Relaxed structures: Pm-3m MgAg(110) on P63/mcm Ti5Si3(10-10)

8 cells of MgAg(110) on 3 of Ti5Si3(10-10), with [1-10] along [1-213]; the film is strained by −1.9% and −4.9% in the plane and +2.4% along its normal. The learned potential PET-MAD placed the film on the substrate, for up to three pairs of terminations. DFT then relaxed up to 6 Å on each side of the interface, with the rest of the substrate held and the rest of the film rigid, and the same atoms of each slab alone.

The interface (40 Ag, 40 Mg, 36 Si and 60 Ti atoms), relaxed in r2SCAN+rVV10:
176
Lattice="5.1035 7.44 0 -10.207 7.44 0 0 0 38.4" pbc="T T F"
Si -3.839 2.916 7.62
Si 1.265 2.915 7.62
Si -1.266 4.529 7.621
Si -3.839 10.355 7.62
Si -6.37 11.969 7.621
Si -1.266 11.969 7.621
Ti -1.284 1.917 7.723
Ti -3.823 5.529 7.723
Ti 1.281 5.529 7.723
Ti -6.388 9.357 7.723
Ti -1.284 9.357 7.723
Ti -3.823 12.969 7.723
Ti -6.378 6.496 9.203
Ti -1.275 6.496 9.203
Ti 3.829 6.496 9.203
Ti -8.932 8.384 9.203
Ti -3.829 8.384 9.203
Ti 1.275 8.384 9.203
Ti -5.104 3.72 9.772
Ti -2.551 3.721 9.764
Ti 0 3.72 9.772
Ti 2.552 3.721 9.764
Ti -5.104 11.16 9.772
Ti -2.551 11.161 9.764
Si -1.277 1.449 10.153
Si -3.827 5.991 10.153
Si 1.276 5.991 10.153
Si -6.381 8.889 10.153
Si -1.277 8.889 10.153
Si -3.827 13.431 10.153
Si 1.278 2.254 11.529
Si -6.379 5.185 11.53
Si -1.275 5.185 11.53
Si -3.825 9.694 11.529
Si 1.279 9.694 11.529
Si -6.379 12.625 11.53
Ti 0 0 11.921
Ti -7.655 7.44 11.92
Ti -5.104 7.44 11.921
Ti -2.551 7.44 11.92
Ti 0 7.44 11.921
Ti 2.552 7.44 11.92
Ti -1.276 2.79 12.438
Ti -3.828 4.65 12.438
Ti 1.276 4.65 12.438
Ti -6.379 10.23 12.438
Ti -1.276 10.23 12.438
Ti -3.828 12.09 12.438
Si -8.93 6.637 14.049
Si 3.824 8.243 14.049
Ti 1.277 1.863 14.05
Ti -6.377 5.565 14.061
Ti -1.284 5.571 14.067
Ti 3.824 5.577 14.05
Si -3.821 6.637 14.058
Si 1.263 6.64 14.051
Si -6.37 8.24 14.051
Si -1.285 8.243 14.059
Ti -3.823 9.309 14.067
Ti 1.27 9.315 14.06
Ti -1.275 2.8 15.623
Ti 1.265 4.634 15.622
Ti -6.376 10.248 15.621
Ti -3.835 12.081 15.623
Ti -3.826 4.653 15.661
Ti -1.285 10.228 15.661
Ti -7.646 7.447 16.186
Ti -5.092 7.433 16.213
Ti -2.555 7.441 16.228
Ti -0.017 7.446 16.214
Ti 2.537 7.435 16.186
Ti 5.101 7.44 16.198
Si 1.29 2.282 16.562
Si -6.391 5.147 16.58
Si -1.267 5.142 16.593
Si -3.845 9.739 16.593
Si 1.279 9.734 16.579
Si -6.401 12.599 16.562
Si -1.311 1.459 17.883
Si 1.255 5.951 17.898
Si -6.364 8.93 17.895
Si -3.798 13.421 17.883
Si -3.819 5.977 17.999
Si -1.292 8.904 17.999
Ti 0.004 3.648 18.379
Ti -2.576 3.694 18.441
Ti 2.547 3.72 18.426
Ti -5.117 11.233 18.38
Ti -2.537 11.186 18.442
Ti -0.004 11.161 18.45
Ti -6.366 6.502 18.744
Ti 3.78 6.505 18.748
Ti -8.891 8.375 18.747
Ti 1.255 8.381 18.743
Ti -1.284 6.453 18.805
Ti -3.826 8.428 18.805
Ag -1.197 1.473 20.407
Ag 1.06 5.36 20.36
Ag -6.182 9.516 20.355
Ag -3.93 13.405 20.405
Mg -3.865 5.61 20.726
Mg -1.257 9.27 20.728
Ag -3.789 2.858 21.026
Ag -1.334 12.025 21.026
Mg 1.396 2.579 21.179
Mg -1.237 4.028 21.228
Mg -3.886 10.851 21.227
Mg -6.52 12.297 21.179
Ag -1.274 6.725 21.516
Mg -6.821 7.3 21.501
Mg 1.682 7.583 21.502
Ag -3.862 8.154 21.516
Mg 5.088 7.438 22.502
Mg -0.017 11.159 23.482
Mg -2.527 1.946 23.591
Ag 0.003 2.712 23.644
Ag -2.568 4.721 23.553
Mg 0.129 5.559 23.571
Ag -5.133 6.461 23.597
Ag -0.005 8.418 23.599
Mg -5.269 9.322 23.566
Ag -2.572 10.158 23.56
Ag -5.14 12.165 23.648
Mg -2.611 12.934 23.587
Mg 2.534 3.721 23.743
Ag 2.743 6.532 23.76
Mg -2.569 7.439 23.793
Ag -7.88 8.347 23.762
Mg 1.258 1.859 26.028
Mg -1.294 3.719 26.028
Ag 1.258 4.649 26.028
Mg -3.845 5.579 26.028
Mg 3.81 5.579 26.028
Ag -1.294 6.509 26.028
Mg -6.397 7.439 26.028
Mg 1.258 7.439 26.028
Ag -3.845 8.369 26.028
Ag 3.81 8.369 26.028
Mg -1.294 9.299 26.028
Ag -6.397 10.229 26.028
Ag 1.258 10.229 26.028
Mg -3.845 11.159 26.028
Ag -1.294 12.089 26.028
Ag -3.845 13.949 26.028
Mg 2.537 3.721 28.329
Mg -0.015 5.581 28.329
Mg -2.567 7.441 28.329
Mg 5.089 7.441 28.329
Mg -5.118 9.301 28.329
Mg 2.537 9.301 28.329
Mg -0.015 11.161 28.329
Mg -2.567 13.021 28.329
Ag -0.019 2.792 28.456
Ag -2.571 4.652 28.456
Ag -5.122 6.512 28.456
Ag 2.533 6.512 28.456
Ag -7.674 8.372 28.456
Ag -0.019 8.372 28.456
Ag -2.571 10.232 28.456
Ag -5.122 12.092 28.456
Ag -1.286 0.938 30.603
Ag -3.837 2.798 30.603
Ag -6.389 4.658 30.603
Ag 1.266 4.658 30.603
Ag -8.941 6.518 30.603
Ag -1.286 6.518 30.603
Ag -3.837 8.378 30.603
Ag -6.389 10.238 30.603
Mg 1.265 1.868 30.918
Mg -1.287 3.728 30.918
Mg -3.839 5.588 30.918
Mg 3.816 5.588 30.918
Mg -6.391 7.448 30.918
Mg 1.265 7.448 30.918
Mg -1.287 9.308 30.918
Mg -3.839 11.168 30.918

The strained slab of Pm-3m MgAg(110) alone (40 Ag and 40 Mg atoms), relaxed in r2SCAN+rVV10:
80
Lattice="5.1035 7.44 0 -10.207 7.44 0 0 0 23.04" pbc="T T F"
Mg 1.244 1.861 6.575
Mg -1.306 3.722 6.58
Mg -3.858 5.581 6.577
Mg 3.799 5.584 6.57
Mg -6.409 7.444 6.57
Mg 1.245 7.441 6.57
Mg -1.306 9.303 6.576
Mg -3.859 11.16 6.57
Ag 1.249 4.651 6.888
Ag -1.306 6.512 6.889
Ag -3.858 8.371 6.889
Ag 3.796 8.371 6.89
Ag -6.412 10.234 6.89
Ag 1.245 10.23 6.891
Ag -1.309 12.095 6.888
Ag -3.855 13.95 6.888
Ag -5.137 12.089 9.05
Ag -0.032 2.789 9.056
Ag -2.585 4.65 9.056
Ag -5.137 6.51 9.052
Ag 2.52 6.51 9.051
Ag -7.686 8.369 9.052
Ag -0.031 8.369 9.055
Ag -2.586 10.231 9.053
Mg 2.519 3.719 9.181
Mg -0.032 5.579 9.179
Mg -2.584 7.44 9.18
Mg 5.072 7.439 9.179
Mg -5.136 9.3 9.18
Mg 2.52 9.299 9.181
Mg -0.033 11.159 9.179
Mg -2.585 13.019 9.181
Mg 1.243 1.858 11.524
Mg -1.309 3.718 11.524
Ag 1.242 4.648 11.524
Mg -3.861 5.578 11.524
Mg 3.794 5.578 11.524
Ag -1.309 6.508 11.524
Mg -6.413 7.438 11.524
Mg 1.243 7.438 11.524
Ag -3.861 8.368 11.524
Ag 3.794 8.368 11.524
Mg -1.309 9.298 11.524
Ag -6.413 10.228 11.524
Ag 1.243 10.228 11.524
Mg -3.861 11.158 11.524
Ag -1.309 12.088 11.524
Ag -3.861 13.948 11.524
Mg 2.521 3.719 13.825
Mg -0.03 5.58 13.825
Mg -2.582 7.439 13.825
Mg 5.073 7.439 13.825
Mg -5.134 9.3 13.825
Mg 2.521 9.299 13.825
Mg -0.03 11.159 13.825
Mg -2.582 13.019 13.825
Ag -0.035 2.79 13.952
Ag -2.586 4.651 13.952
Ag -5.138 6.511 13.952
Ag 2.517 6.511 13.952
Ag -7.69 8.37 13.952
Ag -0.035 8.37 13.952
Ag -2.586 10.23 13.952
Ag -5.138 12.09 13.952
Ag 1.251 4.656 16.099
Ag -1.301 6.516 16.099
Ag -3.853 8.377 16.099
Ag 3.802 8.376 16.099
Ag -6.405 10.236 16.099
Ag 1.251 10.236 16.099
Ag -1.301 12.096 16.099
Ag -3.853 13.957 16.099
Mg 1.249 1.867 16.414
Mg -1.303 3.727 16.414
Mg -3.855 5.587 16.414
Mg 3.801 5.587 16.414
Mg -6.406 7.447 16.414
Mg 1.249 7.447 16.414
Mg -1.303 9.307 16.414
Mg -3.855 11.167 16.414

The interface (40 Ag, 40 Mg, 36 Si and 60 Ti atoms), relaxed in r2SCAN+rVV10:
176
Lattice="5.1035 7.44 0 -10.207 7.44 0 0 0 38.4" pbc="T T F"
Si 1.276 2.251 7.615
Si -6.381 5.204 7.614
Si -1.277 5.204 7.614
Si -3.827 9.691 7.615
Si 1.276 9.691 7.615
Si -6.381 12.644 7.614
Ti 0.001 0.006 7.983
Ti -7.657 7.449 7.986
Ti -5.103 7.446 7.983
Ti -2.553 7.449 7.986
Ti 0 7.446 7.983
Ti 2.55 7.449 7.986
Ti -1.27 2.777 8.473
Ti -3.825 4.681 8.457
Ti 1.278 4.681 8.457
Ti -6.374 10.217 8.473
Ti -1.27 10.217 8.473
Ti -3.825 12.121 8.457
Si -8.933 6.625 10.116
Si -3.829 6.625 10.116
Si 1.274 6.625 10.116
Si -6.377 8.258 10.117
Si -1.274 8.258 10.117
Si 3.83 8.258 10.117
Ti 1.277 1.898 10.152
Ti -6.382 5.544 10.152
Ti -1.278 5.544 10.152
Ti -3.826 9.338 10.152
Ti 1.277 9.338 10.152
Ti -6.382 12.984 10.152
Ti -1.277 2.793 11.732
Ti -3.83 4.647 11.73
Ti 1.274 4.647 11.73
Ti -6.381 10.233 11.732
Ti -1.277 10.233 11.732
Ti -3.83 12.087 11.73
Ti 0.001 0 12.26
Ti -7.655 7.441 12.259
Ti -5.103 7.44 12.26
Ti -2.552 7.441 12.259
Ti 0.001 7.44 12.26
Ti 2.552 7.441 12.259
Si 1.276 2.261 12.641
Si -6.379 5.179 12.641
Si -1.276 5.179 12.641
Si -3.828 9.701 12.641
Si 1.276 9.701 12.641
Si -6.379 12.619 12.641
Si -1.276 1.459 14.03
Si -3.828 5.981 14.03
Si 1.276 5.981 14.03
Si -6.379 8.899 14.03
Si -1.276 8.899 14.03
Si -3.828 13.421 14.03
Ti -5.097 3.715 14.412
Ti -2.545 3.724 14.434
Ti -0.001 3.726 14.401
Ti 2.554 3.722 14.415
Ti -5.097 11.157 14.428
Ti -2.548 11.159 14.402
Ti -6.383 6.51 14.946
Ti -8.928 8.372 14.944
Ti 1.279 8.368 14.935
Ti -1.276 6.507 14.962
Ti 3.826 6.515 14.953
Ti -3.825 8.363 14.951
Ti -1.294 1.833 16.532
Si 1.231 2.943 16.544
Ti 1.292 5.602 16.534
Ti -6.37 9.285 16.544
Ti -1.26 9.288 16.534
Si -1.284 11.944 16.544
Ti -3.828 13.009 16.524
Si -3.835 2.894 16.557
Si -1.225 4.513 16.59
Ti -3.805 5.588 16.566
Si -3.781 10.343 16.567
Si -6.393 11.969 16.559
Ti -6.313 6.463 18.108
Ti -8.86 8.412 18.082
Ti -3.747 8.417 18.237
Ti 1.316 8.352 18.163
Ti -1.185 6.443 18.271
Ti 3.94 6.408 18.274
Ti -2.563 3.655 18.675
Ti -7.655 11.005 18.651
Ti -5.089 11.204 18.651
Ti -2.554 11.205 18.722
Ti -0.022 11.162 18.658
Ti -0.004 3.733 18.776
Si -1.209 1.42 19.007
Si 1.446 5.897 19.017
Si -6.233 8.849 19.038
Si -1.205 8.891 19.011
Si -3.739 13.508 18.988
Si -3.724 5.956 19.095
Ag 2.759 7.331 20.832
Ag -4.936 7.276 20.909
Ag -1.924 5.121 20.982
Mg -9.842 7.924 21.036
Ag 0.448 9.155 21.001
Mg -7.211 6.041 21.126
Mg 2.992 4.606 21.247
Mg -2.279 7.834 21.174
Ag -7.369 9.121 21.248
Mg -4.629 9.888 21.2
Ag -4.614 12.568 21.197
Ag -1.98 10.666 21.331
Mg -2.072 2.493 21.37
Ag 0.565 3.359 21.44
Mg -4.566 4.483 21.37
Mg 0.352 6.284 21.352
Ag -8.504 7.108 23.449
Mg 4.248 6.234 23.532
Mg -5.936 8.054 23.53
Mg 1.726 8.053 23.508
Ag -5.944 10.872 23.547
Ag -0.799 1.548 23.623
Mg -0.862 4.367 23.604
Ag -5.961 5.269 23.634
Mg -3.412 6.215 23.552
Ag -0.88 7.151 23.63
Ag -3.362 8.993 23.567
Mg -0.793 9.887 23.643
Mg -3.392 11.766 23.602
Ag -3.39 3.427 23.676
Ag 1.701 5.259 23.662
Mg -8.461 9.89 23.707
Mg -2.117 2.475 25.992
Ag 0.435 3.405 25.992
Mg -4.669 4.335 25.992
Ag -2.117 5.265 25.992
Mg -7.22 6.195 25.992
Mg 0.435 6.195 25.992
Ag -4.669 7.125 25.992
Ag 2.987 7.125 25.992
Mg -9.772 8.055 25.992
Mg -2.117 8.055 25.992
Ag -7.22 8.985 25.992
Ag 0.435 8.985 25.992
Mg -4.669 9.915 25.992
Ag -2.117 10.845 25.992
Mg -7.22 11.775 25.992
Ag -4.669 12.705 25.992
Mg -0.838 4.336 28.293
Mg -3.39 6.196 28.293
Mg -5.942 8.056 28.293
Mg 1.714 8.056 28.293
Mg -8.493 9.916 28.293
Mg -0.838 9.916 28.293
Mg -3.39 11.776 28.293
Mg -5.942 13.636 28.293
Ag -0.842 1.547 28.42
Ag -3.394 3.407 28.42
Ag -5.946 5.267 28.42
Ag 1.71 5.267 28.42
Ag -8.498 7.127 28.42
Ag -0.842 7.127 28.42
Ag -3.394 8.987 28.42
Ag -5.946 10.847 28.42
Ag 0.443 3.413 30.568
Ag -2.109 5.273 30.568
Ag -4.661 7.133 30.568
Ag 2.995 7.133 30.568
Ag -7.212 8.993 30.568
Ag 0.443 8.993 30.568
Ag -2.109 10.853 30.568
Ag -4.661 12.713 30.568
Mg -2.11 2.483 30.882
Mg -4.662 4.343 30.882
Mg -7.214 6.203 30.882
Mg 0.441 6.203 30.882
Mg -9.766 8.063 30.882
Mg -2.11 8.063 30.882
Mg -4.662 9.923 30.882
Mg -7.214 11.783 30.882

The interface (40 Ag, 40 Mg, 36 Si and 60 Ti atoms), relaxed in r2SCAN+rVV10:
176
Lattice="5.1035 7.44 0 -10.207 7.44 0 0 0 36" pbc="T T F"
Ti -6.381 6.434 6.527
Ti -1.278 6.434 6.527
Ti 3.826 6.434 6.527
Ti -8.931 8.451 6.528
Ti -3.827 8.451 6.528
Ti 1.276 8.451 6.528
Ti -5.101 3.72 6.956
Ti -2.555 3.721 6.953
Ti 0.002 3.72 6.956
Ti 2.549 3.721 6.953
Ti -5.101 11.16 6.956
Ti -2.555 11.161 6.953
Si -1.275 1.453 7.172
Si -3.828 5.988 7.176
Si 1.275 5.988 7.176
Si -6.378 8.893 7.172
Si -1.275 8.893 7.172
Si -3.828 13.428 7.176
Si 1.278 2.285 8.718
Si -6.379 5.155 8.717
Si -1.275 5.155 8.717
Si -3.825 9.725 8.718
Si 1.278 9.725 8.718
Si -6.378 12.595 8.717
Ti 0 0.001 9.015
Ti -7.655 7.44 9.014
Ti -5.104 7.441 9.015
Ti -2.551 7.44 9.014
Ti 0 7.441 9.015
Ti 2.552 7.44 9.014
Ti -1.276 2.781 9.599
Ti -3.828 4.658 9.599
Ti 1.276 4.658 9.599
Ti -6.379 10.221 9.599
Ti -1.276 10.221 9.599
Ti -3.828 12.098 9.599
Ti 1.276 1.86 11.186
Ti -6.379 5.58 11.186
Ti -1.276 5.58 11.186
Ti 3.828 5.58 11.186
Si -8.931 6.638 11.186
Si -3.828 6.638 11.186
Si 1.276 6.638 11.186
Si -6.379 8.242 11.186
Si -1.276 8.242 11.186
Si 3.828 8.242 11.186
Ti -3.828 9.3 11.186
Ti 1.276 9.3 11.186
Ti -1.277 2.784 12.786
Ti -3.825 4.638 12.778
Ti 1.282 4.651 12.787
Ti -6.377 10.245 12.776
Ti -1.272 10.245 12.764
Ti -3.823 12.084 12.773
Ti -0.006 0.008 13.323
Ti -7.66 7.442 13.305
Ti -5.1 7.45 13.302
Ti -2.54 7.441 13.308
Ti 0.006 7.433 13.324
Ti 2.551 7.439 13.324
Si 1.283 2.276 13.722
Si -6.383 5.178 13.714
Si -1.273 5.157 13.711
Si -3.804 9.71 13.713
Si 1.272 9.697 13.746
Si -6.377 12.625 13.741
Si -3.83 5.99 15.032
Si -6.384 8.909 15.037
Si -1.271 8.92 15.044
Si -3.823 13.408 15.044
Si -1.297 1.456 15.072
Si 1.292 5.986 15.081
Ti -5.104 3.746 15.534
Ti -2.561 3.732 15.536
Ti -5.091 11.145 15.496
Ti 0.005 3.714 15.562
Ti -7.643 11.155 15.557
Ti -2.538 11.17 15.555
Ti -1.301 6.526 15.946
Ti -6.364 6.548 15.988
Ti -8.915 8.335 15.984
Ti -3.831 8.365 16.009
Ti 3.831 6.525 16.104
Ti 1.264 8.363 16.12
Ti -1.32 1.959 17.489
Ti 1.294 5.418 17.496
Ti -3.815 5.734 17.479
Ti -6.367 9.147 17.499
Ti -1.287 9.434 17.464
Ti -3.748 13.023 17.493
Si 1.339 2.762 17.703
Si -3.857 2.978 17.714
Si -1.361 4.608 17.669
Si -6.313 4.697 17.702
Si -3.932 10.331 17.667
Si -6.254 11.905 17.671
Ag -0.575 6.932 18.649
Ag -9.878 7.789 18.766
Ag -3.002 8.222 19.208
Mg 2.501 7.322 19.468
Mg -5.344 7.109 19.689
Ag 2.54 4.26 19.812
Mg -0.085 3.566 19.906
Ag -5.024 4.342 19.897
Mg -2.576 10.958 19.943
Ag -2.647 2.692 19.981
Ag -7.81 6.263 20.023
Ag -5.249 10.005 19.99
Mg -2.487 5.555 20.1
Mg -7.877 8.995 20.109
Mg -0.101 9.03 20.131
Mg -5.258 12.863 20.084
Mg 1.166 5.462 21.977
Mg -1.26 1.59 22.089
Mg -3.849 9.048 22.223
Mg -6.44 5.35 22.307
Ag -3.915 6.307 22.328
Mg -9.031 7.235 22.342
Mg -1.308 7.239 22.312
Ag -6.41 8.097 22.287
Mg -6.457 10.937 22.345
Ag -3.894 11.834 22.314
Ag 1.2 2.672 22.388
Mg -3.866 3.518 22.368
Ag -1.316 4.408 22.371
Ag 3.695 6.287 22.387
Ag 1.293 8.179 22.35
Ag -1.327 10.056 22.392
Ag -0.063 0.715 24.709
Ag -2.615 2.575 24.709
Mg -0.063 3.505 24.709
Ag -5.166 4.435 24.709
Ag 2.489 4.435 24.709
Mg -2.615 5.365 24.709
Ag -7.718 6.295 24.709
Ag -0.063 6.295 24.709
Mg -5.166 7.225 24.709
Mg 2.489 7.225 24.709
Ag -2.615 8.155 24.709
Mg -7.718 9.085 24.709
Mg -0.063 9.085 24.709
Ag -5.166 10.015 24.709
Mg -2.615 10.945 24.709
Mg -5.166 12.805 24.709
Mg -1.336 1.647 27.01
Mg -3.888 3.507 27.01
Mg -6.439 5.367 27.01
Mg 1.216 5.367 27.01
Mg -8.991 7.227 27.01
Mg -1.336 7.227 27.01
Mg -3.888 9.087 27.01
Mg -6.439 10.947 27.01
Ag 1.212 2.578 27.137
Ag -1.34 4.438 27.137
Ag -3.892 6.298 27.137
Ag 3.764 6.298 27.137
Ag -6.444 8.158 27.137
Ag 1.212 8.158 27.137
Ag -1.34 10.018 27.137
Ag -3.892 11.878 27.137
Ag -0.055 0.724 29.285
Ag -2.607 2.584 29.285
Ag -5.158 4.444 29.285
Ag 2.497 4.444 29.285
Ag -7.71 6.304 29.285
Ag -0.055 6.304 29.285
Ag -2.607 8.164 29.285
Ag -5.158 10.024 29.285
Mg -0.056 3.514 29.599
Mg -2.608 5.374 29.599
Mg -5.16 7.234 29.599
Mg 2.495 7.234 29.599
Mg -7.712 9.094 29.599
Mg -0.056 9.094 29.599
Mg -2.608 10.954 29.599
Mg -5.16 12.814 29.599
